Relaxed point defects in Cu2CdGeTe2Se2 (C2)

Each is one defect in a periodic cell, named by the atoms that it adds and removes. Nearby atoms may have rearranged, and its site needn't be the most stable one. Unless it was free, the lattice is the bulk crystal's, which may come from another functional.

Se in place of one Ge atom (Cd6Cu12Ge5Se13Te12, charge +1, atomic moments summing to 0.8 μB), loosely relaxed in r2SCAN+rVV10:
48
Lattice="-3.7469 8.93 -5.3154 3.7469 8.93 5.3154 5.3412 0 -10.6174" pbc="T T T"
Se 2.563 10.389 -13.838
Cu 2.928 5.877 -12.079
Cu 2.935 11.921 -12.086
Te 1.174 7.546 -11.306
Cd 5.29 8.829 -10.602
Cd 5.328 14.872 -10.581
Te 3.205 4.563 -9.926
Te 3.193 10.569 -9.926
Cu 1.405 8.882 -9.168
Se 6.004 7.361 -8.505
Se -0.409 10.344 -8.523
Se 5.996 13.332 -8.516
Se 4.008 0.369 -7.963
Ge 4.008 6.099 -7.962
Ge 4.007 12.07 -7.961
Se 2.011 7.36 -7.418
Se 2.018 13.331 -7.408
Cu 0.183 5.937 -6.759
Cu 6.612 8.879 -6.752
Cu 0.206 11.882 -6.797
Te 4.81 4.562 -5.999
Te -1.599 7.586 -5.992
Te 4.825 10.571 -5.997
Cd 2.631 2.854 -5.339
Cd 2.726 8.83 -5.322
Cd 2.688 14.873 -5.344
Te 0.629 10.583 -4.651
Te 0.521 4.568 -4.635
Te 6.841 7.542 -4.616
Cu -1.067 8.892 -3.859
Cu 5.084 5.875 -3.845
Cu 5.081 11.923 -3.834
Se 3.293 7.343 -3.192
Se 3.305 13.39 -3.212
Ge 1.337 0.162 -2.653
Ge 1.335 6.04 -2.655
Ge 1.337 12.104 -2.653
Se -0.621 7.343 -2.115
Se 5.45 10.389 -2.084
Se -0.633 13.389 -2.096
Cu 3.739 8.892 -1.447
Te 2.151 4.569 -0.673
Te 2.046 10.585 -0.654
Cd 0.042 2.853 0.033
Te 4.271 7.586 0.686
Cu 2.488 5.936 1.452
Cu 2.467 11.882 1.494
Se 3.082 10.343 3.218

Te in place of one Cu atom (Cd6Cu11Ge6Se12Te13, charge +1), loosely relaxed in r2SCAN+rVV10:
48
Lattice="-3.7469 8.93 -5.3154 3.7469 8.93 5.3154 5.3412 0 -10.6174" pbc="T T T"
Cu 2.84 5.793 -12.084
Cu 2.888 12.078 -11.917
Te 1.238 7.703 -11.464
Cd 5.423 8.956 -10.493
Te 3.109 4.55 -9.902
Te 3.216 10.584 -9.885
Cu 1.42 8.896 -9.215
Se -0.404 10.339 -8.639
Se 6.016 13.301 -8.556
Se 5.553 2.029 -8.51
Se 6.04 7.321 -8.492
Ge 3.928 0.29 -8.038
Ge 4.019 6.095 -7.981
Ge 4.034 12.06 -7.94
Se 1.966 7.303 -7.519
Se 2.044 13.278 -7.323
Cu 0.104 5.865 -6.903
Cu 0.23 11.75 -6.834
Cu 6.562 8.835 -6.732
Te -1.495 7.66 -6.124
Te 4.774 10.492 -5.984
Te 4.777 4.734 -5.881
Cd 2.682 2.945 -5.401
Cd 2.642 8.739 -5.416
Cd 2.835 14.913 -5.372
Te 0.512 4.582 -4.703
Te 7.021 7.544 -4.601
Te 0.418 10.412 -4.588
Cu 5.091 11.81 -3.833
Cu 5.22 5.957 -3.677
Se 3.275 13.278 -3.314
Se 3.362 7.399 -3.237
Ge 1.372 0.11 -2.783
Te -1.528 9.132 -2.825
Ge 1.521 5.956 -2.739
Ge 1.282 12.057 -2.689
Se 5.654 10.316 -2.082
Se -0.639 13.382 -2.101
Se -0.362 6.931 -1.655
Cu 3.836 8.882 -1.458
Te 2.27 4.496 -0.711
Te 2.146 10.6 -0.721
Cd -0.092 3.048 -0.394
Cd 0.173 14.906 -0.035
Te 4.322 7.507 0.597
Cu 2.506 5.902 1.422
Cu 2.508 11.869 1.468
Se 3.054 10.219 3.089

Te in place of one Cd atom (Cd5Cu12Ge6Se12Te13, charge +2), relaxed in r2SCAN+rVV10:
48
Lattice="-3.7469 8.93 -5.3154 3.7469 8.93 5.3154 5.3412 0 -10.6174" pbc="T T T"
Se 2.359 10.268 -13.551
Cu 2.835 5.942 -12.064
Cu 2.962 11.941 -11.994
Te 1.059 7.564 -11.224
Te 3.212 4.617 -9.952
Te 3.215 10.534 -9.889
Cu 1.399 8.927 -9.084
Se 6.033 7.372 -8.502
Se -0.431 10.364 -8.51
Se 5.963 13.35 -8.488
Ge 4.005 0.121 -7.912
Ge 4.069 6.108 -7.923
Ge 3.996 12.055 -7.94
Se 2.005 13.348 -7.451
Se 2.018 7.317 -7.447
Cu 0.162 5.97 -6.752
Cu 6.563 8.936 -6.783
Cu 0.183 11.942 -6.783
Te 4.838 4.586 -5.967
Te -1.625 7.614 -5.987
Te 4.793 10.563 -5.958
Cd 2.677 2.911 -5.31
Cd 2.675 8.809 -5.313
Cd 2.679 14.759 -5.311
Te 0.518 4.588 -4.65
Te 0.559 10.561 -4.661
Te 6.974 7.613 -4.634
Cu 5.188 5.971 -3.862
Cu -1.213 8.935 -3.837
Cu 5.162 11.942 -3.833
Se 3.333 7.321 -3.175
Se 3.346 13.35 -3.168
Ge 1.346 0.123 -2.709
Ge 1.283 6.112 -2.697
Ge 1.357 12.053 -2.684
Se -0.683 7.372 -2.116
Se 5.783 10.363 -2.11
Se -0.605 13.351 -2.131
Cu 3.953 8.925 -1.533
Te 2.139 4.622 -0.666
Te 2.134 10.533 -0.735
Te 0.004 2.613 -0.003
Cd 0.005 8.849 -0.001
Cd 0.006 14.82 0
Te 4.296 7.56 0.604
Cu 2.397 11.94 1.367
Cu 2.52 5.943 1.45
Se 2.99 10.268 2.929

Te in place of one Cd atom (Cd5Cu12Ge6Se12Te13, charge +1, atomic moments summing to 0.7 μB), relaxed in r2SCAN+rVV10:
48
Lattice="-3.7469 8.93 -5.3154 3.7469 8.93 5.3154 5.3412 0 -10.6174" pbc="T T T"
Se 2.352 10.237 -13.425
Ge 0.282 8.987 -13.14
Cu 2.933 5.934 -12.014
Cu 2.975 12.028 -11.973
Te 1.074 7.466 -11.16
Te 5.291 2.148 -10.575
Te 3.356 4.55 -9.941
Te 3.236 10.563 -9.897
Cu 1.402 8.957 -9.114
Se 6.005 7.383 -8.486
Se -0.448 10.357 -8.529
Se 5.956 13.391 -8.467
Ge 4.034 6.108 -7.945
Ge 3.999 12.065 -7.928
Se 1.975 13.339 -7.48
Se 2.016 7.369 -7.44
Cu 0.147 6.025 -6.765
Cu 6.563 8.965 -6.784
Cu 0.11 11.983 -6.813
Te 4.823 4.63 -5.957
Te -1.658 7.648 -5.996
Te 4.804 10.596 -5.93
Cd 2.675 2.929 -5.312
Cd 2.67 8.863 -5.317
Cd 2.671 14.678 -5.31
Te 0.537 4.639 -4.664
Te 0.54 10.595 -4.688
Te 7.003 7.639 -4.625
Cu 5.195 6.022 -3.854
Cu -1.214 8.961 -3.834
Cu 5.235 11.983 -3.805
Se 3.338 7.388 -3.194
Se 3.37 13.341 -3.141
Ge 1.334 6.116 -2.678
Ge 1.352 12.059 -2.691
Se -0.598 13.394 -2.163
Se -0.642 7.385 -2.136
Se 5.809 10.352 -2.095
Cu 3.957 8.956 -1.503
Te 1.995 4.561 -0.695
Te 2.124 10.563 -0.719
Cd 0.009 8.841 -0.002
Cd 0.006 14.817 -0.005
Te 4.282 7.477 0.548
Cu 2.428 5.934 1.379
Cu 2.395 12.03 1.357
Ge 5.073 9.006 2.52
Se 3.005 10.246 2.821

Te in place of one Ge atom (Cd6Cu12Ge5Se12Te13, charge +2), loosely relaxed in r2SCAN+rVV10:
48
Lattice="-3.7469 8.93 -5.3154 3.7469 8.93 5.3154 5.3412 0 -10.6174" pbc="T T T"
Se 2.691 10.43 -13.881
Cu 2.93 5.857 -12.072
Cu 2.955 11.923 -12.079
Te 1.186 7.515 -11.258
Cd 5.29 8.817 -10.601
Cd 5.357 14.865 -10.583
Te 3.2 4.543 -9.921
Te 3.213 10.573 -9.923
Cu 1.447 8.881 -9.147
Se 5.994 7.343 -8.518
Se -0.396 10.322 -8.537
Se 5.998 13.333 -8.515
Te 4.006 0.427 -7.963
Ge 4.007 6.082 -7.962
Ge 4.007 12.078 -7.96
Se 2.02 7.344 -7.408
Se 2.016 13.333 -7.405
Cu 0.187 5.934 -6.766
Cu 6.569 8.882 -6.782
Cu 0.197 11.882 -6.833
Te 4.813 4.545 -6.001
Te -1.588 7.586 -6.003
Te 4.805 10.573 -5.999
Cd 2.61 2.877 -5.298
Cd 2.725 8.817 -5.325
Cd 2.659 14.867 -5.34
Te 6.828 7.514 -4.669
Te 0.645 10.605 -4.679
Te 0.502 4.587 -4.625
Cu -0.994 8.87 -3.88
Cu 5.084 5.858 -3.848
Cu 5.058 11.924 -3.842
Se 3.303 7.338 -3.199
Se 3.296 13.398 -3.216
Ge 1.337 0.16 -2.654
Ge 1.335 6.05 -2.654
Ge 1.336 12.108 -2.653
Se -0.631 7.339 -2.107
Se -0.623 13.398 -2.091
Se 5.323 10.43 -2.04
Cu 3.665 8.87 -1.425
Te 2.17 4.588 -0.683
Te 2.029 10.607 -0.626
Cd 0.063 2.876 -0.005
Te 4.263 7.585 0.695
Cu 2.486 5.934 1.458
Cu 2.476 11.882 1.53
Se 3.071 10.323 3.233

Te in place of one Ge atom (Cd6Cu12Ge5Se12Te13, charge +1, atomic moments summing to 0.8 μB), loosely relaxed in r2SCAN+rVV10:
48
Lattice="-3.7469 8.93 -5.3154 3.7469 8.93 5.3154 5.3412 0 -10.6174" pbc="T T T"
Se 2.722 10.432 -13.898
Cu 2.928 5.852 -12.062
Cu 2.969 11.918 -12.083
Te 1.179 7.518 -11.263
Cd 5.258 8.823 -10.599
Cd 5.358 14.871 -10.582
Te 3.201 4.532 -9.912
Te 3.183 10.573 -9.918
Cu 1.43 8.872 -9.137
Se 5.991 7.344 -8.525
Se -0.401 10.333 -8.536
Se 5.991 13.335 -8.512
Te 4.008 0.482 -7.962
Ge 4.007 6.083 -7.962
Ge 4.007 12.075 -7.961
Se 2.022 7.345 -7.399
Se 2.024 13.335 -7.41
Cu 0.185 5.933 -6.762
Cu 6.586 8.872 -6.789
Cu 0.208 11.881 -6.825
Te 4.812 4.534 -6.01
Te -1.59 7.588 -6.005
Te 4.833 10.573 -6.006
Cd 2.603 2.881 -5.311
Cd 2.757 8.822 -5.325
Cd 2.657 14.873 -5.341
Te 6.835 7.518 -4.662
Te 0.676 10.596 -4.676
Te 0.497 4.583 -4.624
Cu 5.086 5.853 -3.858
Cu -0.972 8.855 -3.886
Cu 5.043 11.917 -3.839
Se 3.3 7.327 -3.198
Se 3.287 13.405 -3.213
Ge 1.337 0.172 -2.653
Ge 1.336 6.045 -2.654
Ge 1.336 12.108 -2.654
Se -0.628 7.327 -2.107
Se -0.616 13.405 -2.094
Se 5.293 10.431 -2.025
Cu 3.644 8.856 -1.42
Te 2.175 4.583 -0.683
Te 1.997 10.599 -0.629
Cd 0.071 2.881 0.006
Te 4.263 7.588 0.699
Cu 2.487 5.933 1.454
Cu 2.465 11.881 1.521
Se 3.076 10.332 3.231

Cu in place of one Se atom (Cd6Cu13Ge6Se11Te12, charge +1), relaxed in r2SCAN+rVV10:
48
Lattice="-3.7469 8.93 -5.3154 3.7469 8.93 5.3154 5.3412 0 -10.6174" pbc="T T T"
Cu 2.535 10.33 -13.622
Cu 2.791 5.918 -12.093
Cu 3.036 12.097 -11.925
Te 1.048 7.631 -11.404
Cd 5.258 14.785 -10.595
Cd 5.387 2.728 -10.378
Te 3.229 4.553 -9.965
Te 3.161 10.502 -9.969
Cu 1.333 8.87 -9.199
Se 5.987 7.396 -8.495
Se -0.436 10.348 -8.494
Se 5.973 13.292 -8.515
Ge 4.17 0.323 -8.1
Ge 3.992 6.106 -8.01
Ge 3.982 12.033 -7.976
Se 1.99 7.366 -7.457
Se 2.015 13.348 -7.424
Cu 0.174 11.955 -6.815
Cu 0.176 5.957 -6.742
Cu 6.593 8.901 -6.727
Te 4.769 4.576 -6.029
Te -1.676 7.565 -5.975
Te 4.765 10.535 -5.984
Cd 2.625 2.854 -5.323
Cd 2.65 8.803 -5.312
Cd 2.702 14.837 -5.314
Te 0.526 10.607 -4.662
Te 0.508 4.574 -4.63
Te 6.919 7.58 -4.578
Cu 5.105 5.888 -3.862
Cu -1.026 8.833 -3.896
Cu 5.127 11.9 -3.834
Se 3.309 7.341 -3.182
Se 3.329 13.361 -3.188
Ge 1.305 6.067 -2.654
Ge 1.299 0.176 -2.635
Ge 1.364 12.064 -2.639
Se 5.807 10.344 -2.155
Se -0.617 13.406 -2.217
Se -0.701 7.351 -2.1
Cu 3.965 8.923 -1.517
Te 2.065 4.556 -0.661
Te 2.152 10.533 -0.678
Cd 0.006 8.842 -0.004
Te 4.3 7.614 0.658
Cu 2.463 6.017 1.371
Cu 2.469 11.857 1.504
Se 3.073 10.362 3.282

Cu in place of one Se atom (Cd6Cu13Ge6Se11Te12, charge -1), loosely relaxed in r2SCAN+rVV10:
48
Lattice="-3.7469 8.93 -5.3154 3.7469 8.93 5.3154 5.3412 0 -10.6174" pbc="T T T"
Cu 2.28 9.635 -12.762
Cu 3.075 11.869 -12.35
Cu 2.893 5.894 -12.023
Te 1.052 7.656 -11.536
Cd 5.304 8.842 -10.659
Cd 5.355 14.883 -10.556
Te 3.133 10.551 -10.117
Te 3.481 4.419 -9.995
Cd 5.86 2.375 -9.588
Cu 1.332 8.871 -9.29
Se 5.986 7.396 -8.542
Se -0.427 10.357 -8.542
Se 6.013 13.342 -8.506
Ge 3.993 6.056 -8.05
Ge 3.985 12.064 -8.053
Se 2.021 7.39 -7.505
Se 1.99 13.356 -7.44
Cu 6.643 8.96 -6.821
Cu 0.15 11.949 -6.811
Cu 0.158 6.062 -6.714
Te 4.839 4.447 -6.147
Te 4.812 10.598 -6.033
Te -1.636 7.745 -5.887
Cd 2.624 2.833 -5.405
Cd 2.766 8.795 -5.351
Cd 2.651 14.889 -5.379
Te 0.538 4.595 -4.652
Te 6.819 7.494 -4.721
Te 0.675 10.606 -4.674
Cu 5.09 5.788 -3.963
Cu 5.167 12.029 -3.908
Cu -1.283 9.266 -3.777
Se 3.301 7.268 -3.219
Se 3.372 13.484 -3.213
Ge 7.585 9.396 -3.048
Ge 1.418 12.135 -2.677
Ge 1.27 0.238 -2.622
Ge 1.271 6.066 -2.625
Se -0.727 7.445 -2.202
Se 5.513 10.352 -2.185
Se -0.55 13.447 -2.148
Cu 3.775 8.864 -1.492
Te 2.086 10.597 -0.654
Te 2.007 4.497 -0.643
Te 4.269 7.623 0.689
Cu 2.464 5.965 1.379
Cu 2.522 11.877 1.572
Se 3.149 10.465 3.424

Cu in place of one Se atom (Cd6Cu13Ge6Se11Te12, charge -3), loosely relaxed in r2SCAN+rVV10:
48
Lattice="-3.7469 8.93 -5.3154 3.7469 8.93 5.3154 5.3412 0 -10.6174" pbc="T T T"
Ge 0.334 9.1 -13.175
Cu 2.351 10.228 -13.088
Cu 3.16 12.346 -12.082
Cu 2.984 5.937 -11.986
Te 0.857 7.219 -11.273
Cd 5.238 8.792 -10.663
Te 2.929 10.306 -10.622
Cd 5.392 14.83 -10.408
Te 3.512 4.441 -9.961
Cu 1.217 8.814 -9.34
Se 5.939 7.474 -8.466
Se -0.442 10.335 -8.509
Se 6.061 13.316 -8.403
Ge 3.962 11.889 -8.212
Ge 3.97 6.097 -8.017
Se 2.001 7.449 -7.487
Se 1.95 13.28 -7.487
Cu 0.096 11.956 -6.813
Cu 0.2 6.037 -6.731
Cu 6.632 8.991 -6.691
Te 4.783 4.585 -6.028
Te -1.633 7.667 -5.967
Te 4.827 10.639 -5.933
Cd 2.67 2.801 -5.382
Cd 2.805 8.86 -5.348
Cd 2.482 14.56 -5.284
Te 0.587 4.592 -4.666
Te 0.683 10.636 -4.69
Te 6.962 7.569 -4.582
Cu -1.349 9.298 -4
Cu 5.144 5.919 -3.873
Cu 5.28 12.005 -3.818
Se 3.29 7.341 -3.224
Se 3.388 13.337 -3.109
Ge 1.266 0.162 -2.687
Ge 1.247 6.135 -2.67
Ge 1.38 12.08 -2.616
Se -0.753 7.511 -2.304
Se -0.435 13.639 -2.184
Se 5.668 10.296 -2.13
Cu 3.839 8.914 -1.51
Te 1.969 4.587 -0.696
Te 2.054 10.528 -0.609
Cd 0.488 2.266 0.523
Te 4.253 7.588 0.625
Cu 2.342 6.056 1.334
Cu 2.526 11.906 1.506
Se 3.128 10.419 3.302

Cu in place of one Te atom (Cd6Cu13Ge6Se12Te11, charge +1), relaxed in r2SCAN+rVV10:
48
Lattice="-3.7469 8.93 -5.3154 3.7469 8.93 5.3154 5.3412 0 -10.6174" pbc="T T T"
Se 2.127 10.329 -13.858
Cu 2.879 5.941 -12.082
Cu 2.835 11.794 -12.131
Te 1.054 7.551 -11.281
Cd 5.257 2.944 -10.658
Cd 5.261 8.815 -10.607
Te 3.205 4.643 -9.855
Te 3.114 10.592 -9.941
Cu 1.412 8.856 -9.082
Se 5.945 7.331 -8.489
Se -0.393 10.353 -8.542
Se 6.061 13.344 -8.526
Ge 4.046 12.092 -7.992
Ge 4.101 5.897 -7.704
Se 1.987 13.294 -7.46
Se 2.082 7.287 -7.386
Cu 6.585 8.953 -6.877
Cu 0.187 5.937 -6.76
Cu 0.149 11.863 -6.77
Te -1.619 7.587 -6.008
Te 4.801 10.581 -6.01
Cu 5.133 4.719 -5.915
Cd 3.093 3.09 -5.375
Cd 2.635 8.888 -5.371
Cd 2.667 14.761 -5.299
Te 0.707 4.542 -4.681
Te 6.894 7.561 -4.733
Te 0.488 10.552 -4.621
Cu -1.338 8.953 -3.856
Cu 5.15 11.909 -3.833
Cu 5.163 6.003 -3.712
Se 3.309 7.409 -3.239
Se 3.282 13.306 -3.164
Ge 1.331 0.163 -2.687
Ge 1.332 6.102 -2.668
Ge 7.658 9.014 -2.63
Ge 1.275 12.039 -2.627
Se -0.669 7.371 -2.162
Se -0.781 13.339 -2.106
Se 5.792 10.427 -2.042
Cu 3.971 8.937 -1.476
Te 2.124 4.601 -0.683
Te 2.09 10.498 -0.684
Cd -0.001 14.809 -0.015
Te 4.277 7.563 0.663
Cu 2.546 11.905 1.385
Cu 2.447 5.968 1.452
Se 3.089 10.367 3.16

Cu in place of one Te atom (Cd6Cu13Ge6Se12Te11, charge -1), loosely relaxed in r2SCAN+rVV10:
48
Lattice="-3.7469 8.93 -5.3154 3.7469 8.93 5.3154 5.3412 0 -10.6174" pbc="T T T"
Se 2.135 10.375 -13.785
Cu 2.826 5.896 -12.132
Cu 2.594 11.862 -11.935
Te 1.043 7.545 -11.335
Cd 5.27 2.921 -10.622
Cd 5.308 14.798 -10.642
Te 3.166 4.629 -9.936
Te 3.157 10.479 -9.896
Cu 1.297 8.85 -9.128
Se 5.925 7.429 -8.617
Se -0.444 10.393 -8.573
Se 6.059 13.284 -8.577
Ge 4.044 12.033 -7.977
Ge 4.07 5.957 -7.797
Se 1.992 7.31 -7.456
Se 2.03 13.258 -7.351
Cu 6.539 8.903 -6.84
Cu 0.14 11.851 -6.772
Cu 0.187 5.879 -6.703
Cu 5.457 5.142 -6.053
Te -1.63 7.56 -6.003
Te 4.796 10.551 -5.96
Cd 2.616 8.825 -5.4
Cd 3.645 3.475 -5.255
Cd 2.701 14.781 -5.246
Te 0.819 4.453 -4.689
Te 6.782 7.424 -4.734
Te 0.495 10.559 -4.603
Cu -1.365 8.982 -3.882
Cu 5.043 5.76 -3.765
Cu 5.178 11.871 -3.765
Se 3.333 7.369 -3.237
Se 3.279 13.289 -3.137
Ge 1.357 0.157 -2.697
Ge 1.321 6.079 -2.718
Ge 7.598 9.056 -2.654
Ge 1.219 12.082 -2.589
Se -0.704 7.327 -2.23
Se -0.961 13.338 -2.065
Se 5.839 10.522 -1.907
Cu 4.057 8.939 -1.49
Te 2.109 4.603 -0.697
Te 2.123 10.487 -0.71
Cd -0.061 8.83 -0.116
Te 4.273 7.543 0.672
Cu 2.605 11.853 1.406
Cu 2.381 5.955 1.454
Se 3.092 10.315 3.205

Cu in place of one Te atom (Cd6Cu13Ge6Se12Te11, charge -3), loosely relaxed in r2SCAN+rVV10:
48
Lattice="-3.7469 8.93 -5.3154 3.7469 8.93 5.3154 5.3412 0 -10.6174" pbc="T T T"
Se 2.095 10.268 -13.81
Se 3.793 13.553 -12.541
Cu 2.859 5.88 -12.084
Cu 2.335 11.724 -11.941
Te 1.046 7.529 -11.324
Te 3.336 4.633 -9.896
Te 3.125 10.498 -9.897
Cu 1.303 8.859 -9.114
Se 5.865 7.643 -8.76
Se -0.475 10.374 -8.59
Se 6.073 13.267 -8.545
Ge 4.04 12.026 -7.962
Ge 4.17 6.104 -7.789
Se 2.027 7.351 -7.436
Se 2.028 13.257 -7.34
Cu 6.578 8.876 -6.839
Cu 0.26 5.85 -6.735
Cu 0.176 11.766 -6.748
Cu 5.463 5.128 -6.09
Te -1.626 7.473 -6.009
Te 4.842 10.53 -5.956
Cd 2.588 8.891 -5.371
Cd 3.612 3.564 -5.218
Cd 2.749 14.729 -5.2
Te 6.781 7.328 -4.77
Te 0.754 4.458 -4.651
Te 0.527 10.584 -4.513
Cu -1.353 8.938 -3.907
Cu 4.938 5.697 -3.789
Cu 5.379 11.8 -3.783
Se 3.312 7.374 -3.221
Se 3.557 13.248 -3.211
Ge 1.372 0.095 -2.692
Ge 1.32 6.074 -2.691
Ge 7.567 8.942 -2.698
Ge 1.254 12.451 -2.581
Se -0.704 7.335 -2.211
Se 5.842 10.408 -1.927
Cu 4.018 8.906 -1.448
Te 2.173 10.598 -0.788
Te 2.187 4.6 -0.684
Cd -0.025 9.035 -0.269
Cd -0.021 14.666 -0.084
Cd 0.032 2.894 -0.005
Te 4.266 7.457 0.7
Cu 2.227 6.02 1.449
Cu 2.596 11.811 1.425
Se 3.133 10.287 3.226

Cu in place of one Cd atom (Cd5Cu13Ge6Se12Te12, charge -1), relaxed in r2SCAN+rVV10:
48
Lattice="-3.7469 8.93 -5.3154 3.7469 8.93 5.3154 5.3412 0 -10.6174" pbc="T T T"
Se 2.215 10.453 -13.989
Cu 2.859 11.854 -12.157
Cu 2.897 5.895 -12.042
Te 1.094 7.576 -11.325
Te 3.372 4.472 -9.995
Te 3.198 10.559 -9.964
Cu 1.399 8.913 -9.165
Se 6.015 7.38 -8.494
Se -0.428 10.348 -8.498
Se 5.998 13.322 -8.5
Ge 4.064 0.193 -8.003
Ge 4.023 6.06 -8.03
Ge 3.991 12.064 -7.964
Se 2.034 7.344 -7.458
Se 1.988 13.334 -7.412
Cu 0.197 5.933 -6.77
Cu 6.657 8.955 -6.777
Cu 0.143 11.92 -6.757
Te 4.822 4.593 -6.011
Te -1.603 7.585 -5.99
Te 4.794 10.543 -5.989
Cd 2.676 2.896 -5.31
Cd 2.675 8.807 -5.312
Cd 2.676 14.838 -5.31
Te 0.528 4.591 -4.611
Te 6.956 7.582 -4.629
Te 0.558 10.542 -4.627
Cu 5.153 5.933 -3.852
Cu 5.217 11.921 -3.862
Cu -1.305 8.955 -3.835
Se 3.316 7.343 -3.165
Se 3.367 13.333 -3.21
Ge 1.362 12.065 -2.655
Ge 1.288 0.195 -2.616
Ge 1.329 6.058 -2.592
Se -0.661 7.38 -2.122
Se 5.781 10.347 -2.122
Se -0.646 13.322 -2.12
Cu 3.957 8.909 -1.457
Te 2.158 10.559 -0.658
Te 1.977 4.466 -0.627
Cu 0.001 2.878 0.002
Cd 0.008 8.849 0
Cd 0.007 14.807 -0.002
Te 4.258 7.575 0.705
Cu 2.452 5.893 1.42
Cu 2.488 11.853 1.539
Se 3.136 10.454 3.373

Cu in place of one Ge atom (Cd6Cu13Ge5Se12Te12, charge -3), loosely relaxed in r2SCAN+rVV10:
48
Lattice="-3.7469 8.93 -5.3154 3.7469 8.93 5.3154 5.3412 0 -10.6174" pbc="T T T"
Se 2.277 10.317 -13.769
Cu 2.891 11.887 -12.113
Cu 2.797 5.971 -12.022
Te 1.012 7.642 -11.369
Cd 5.253 8.833 -10.62
Cd 5.25 14.875 -10.598
Cd 5.395 2.807 -10.484
Te 3.22 4.548 -9.944
Te 3.148 10.554 -9.93
Cu 1.363 8.859 -9.183
Se 5.985 7.368 -8.514
Se -0.418 10.369 -8.522
Se 6.017 13.367 -8.5
Cu 4.008 0.236 -7.961
Ge 4.007 6.059 -7.962
Ge 4.008 12.083 -7.963
Se 2.03 7.368 -7.409
Se 1.998 13.365 -7.423
Cu 0.189 5.938 -6.762
Cu 0.204 11.893 -6.77
Cu 6.645 8.857 -6.737
Te 4.795 4.551 -5.979
Te -1.609 7.584 -5.993
Te 4.866 10.557 -5.994
Cd 2.62 2.811 -5.442
Cd 2.762 8.834 -5.304
Cd 2.766 14.872 -5.325
Te 0.551 4.588 -4.619
Te 7.004 7.641 -4.551
Te 0.603 10.527 -4.642
Cu 5.22 5.969 -3.9
Cu -1.267 8.941 -3.844
Cu 5.127 11.884 -3.808
Se 3.372 7.36 -3.176
Se 3.305 13.349 -3.193
Ge 1.337 0.171 -2.655
Ge 1.336 6.131 -2.655
Ge 1.337 12.063 -2.653
Se 5.738 10.313 -2.152
Se -0.698 7.361 -2.132
Se -0.631 13.351 -2.112
Cu 3.94 8.936 -1.461
Te 2.12 4.589 -0.689
Te 2.071 10.526 -0.665
Te 4.282 7.58 0.687
Cu 2.481 5.937 1.455
Cu 2.467 11.892 1.464
Se 3.088 10.365 3.214

Cu in place of one Ge atom (Cd6Cu13Ge5Se12Te12, charge -2, atomic moments summing to 0.8 μB), loosely relaxed in r2SCAN+rVV10:
48
Lattice="-3.7469 8.93 -5.3154 3.7469 8.93 5.3154 5.3412 0 -10.6174" pbc="T T T"
Se 2.257 10.337 -13.745
Cu 2.901 11.911 -12.114
Cu 2.816 5.96 -12.017
Te 1.032 7.634 -11.36
Cd 5.271 8.828 -10.621
Cd 5.246 14.867 -10.579
Cd 5.385 2.803 -10.49
Te 3.225 4.546 -9.941
Te 3.171 10.566 -9.939
Cu 1.396 8.875 -9.181
Se 5.99 7.363 -8.51
Se -0.414 10.357 -8.526
Se 6.014 13.361 -8.493
Cu 4.011 0.198 -7.962
Ge 4.007 6.059 -7.962
Ge 4.008 12.075 -7.962
Se 2.025 7.365 -7.411
Se 2.001 13.359 -7.431
Cu 0.177 5.946 -6.751
Cu 0.208 11.89 -6.775
Cu 6.618 8.874 -6.74
Te 4.789 4.548 -5.981
Te -1.623 7.59 -5.976
Te 4.844 10.566 -5.985
Cd 2.633 2.801 -5.439
Cd 2.744 8.831 -5.302
Cd 2.768 14.862 -5.342
Te 0.557 4.571 -4.627
Te 6.975 7.638 -4.558
Te 0.582 10.532 -4.634
Cu 5.199 5.961 -3.904
Cu -1.281 8.957 -3.824
Cu 5.114 11.908 -3.807
Se 3.363 7.356 -3.175
Se 3.301 13.365 -3.194
Ge 1.337 0.165 -2.655
Ge 1.336 6.106 -2.654
Ge 1.336 12.067 -2.653
Se 5.757 10.325 -2.183
Se -0.693 7.358 -2.134
Se -0.626 13.368 -2.108
Cu 3.954 8.952 -1.482
Te 2.118 4.574 -0.683
Te 2.094 10.529 -0.671
Te 4.294 7.586 0.671
Cu 2.494 5.943 1.445
Cu 2.464 11.89 1.468
Se 3.088 10.355 3.218

Cd in place of one Se atom (Cd7Cu12Ge6Se11Te12, charge +2), relaxed in r2SCAN+rVV10:
48
Lattice="-3.7469 8.93 -5.3154 3.7469 8.93 5.3154 5.3412 0 -10.6174" pbc="T T T"
Cd 2.734 10.553 -13.722
Cu 2.765 5.927 -12.083
Cu 3.123 12.246 -11.676
Te 1.03 7.622 -11.36
Cd 5.247 2.928 -10.703
Cd 5.347 8.811 -10.589
Cd 5.269 14.754 -10.548
Te 3.153 4.578 -9.928
Te 3.186 10.483 -9.898
Cu 1.34 8.868 -9.168
Se 5.989 7.357 -8.477
Se -0.432 10.323 -8.463
Se 5.974 13.268 -8.473
Ge 4.043 0.241 -8.045
Ge 3.994 6.089 -7.973
Ge 3.993 12.007 -7.914
Se 1.985 7.341 -7.437
Se 2.021 13.315 -7.384
Cu 0.192 11.906 -6.784
Cu 0.173 5.937 -6.724
Cu 6.555 8.844 -6.697
Te 4.73 4.551 -5.982
Te -1.685 7.524 -5.953
Te 4.79 10.516 -5.93
Cd 2.603 2.807 -5.284
Cd 2.698 8.74 -5.299
Cd 2.709 14.798 -5.284
Te 0.509 4.556 -4.613
Te 6.903 7.519 -4.568
Te 0.594 10.574 -4.649
Cu -0.848 8.703 -3.914
Cu 5.104 5.847 -3.816
Cu 5.114 11.867 -3.779
Se 3.332 13.338 -3.159
Se 3.326 7.314 -3.145
Ge 1.314 0.138 -2.615
Ge 1.325 6.036 -2.641
Ge 1.381 12.04 -2.617
Se -0.588 13.406 -2.203
Se -0.678 7.303 -2.055
Se 5.725 10.304 -2.102
Cu 3.893 8.895 -1.455
Te 2.122 4.553 -0.645
Te 2.119 10.527 -0.64
Te 4.321 7.581 0.681
Cu 2.467 6.012 1.389
Cu 2.468 11.856 1.521
Se 3.027 10.274 3.233
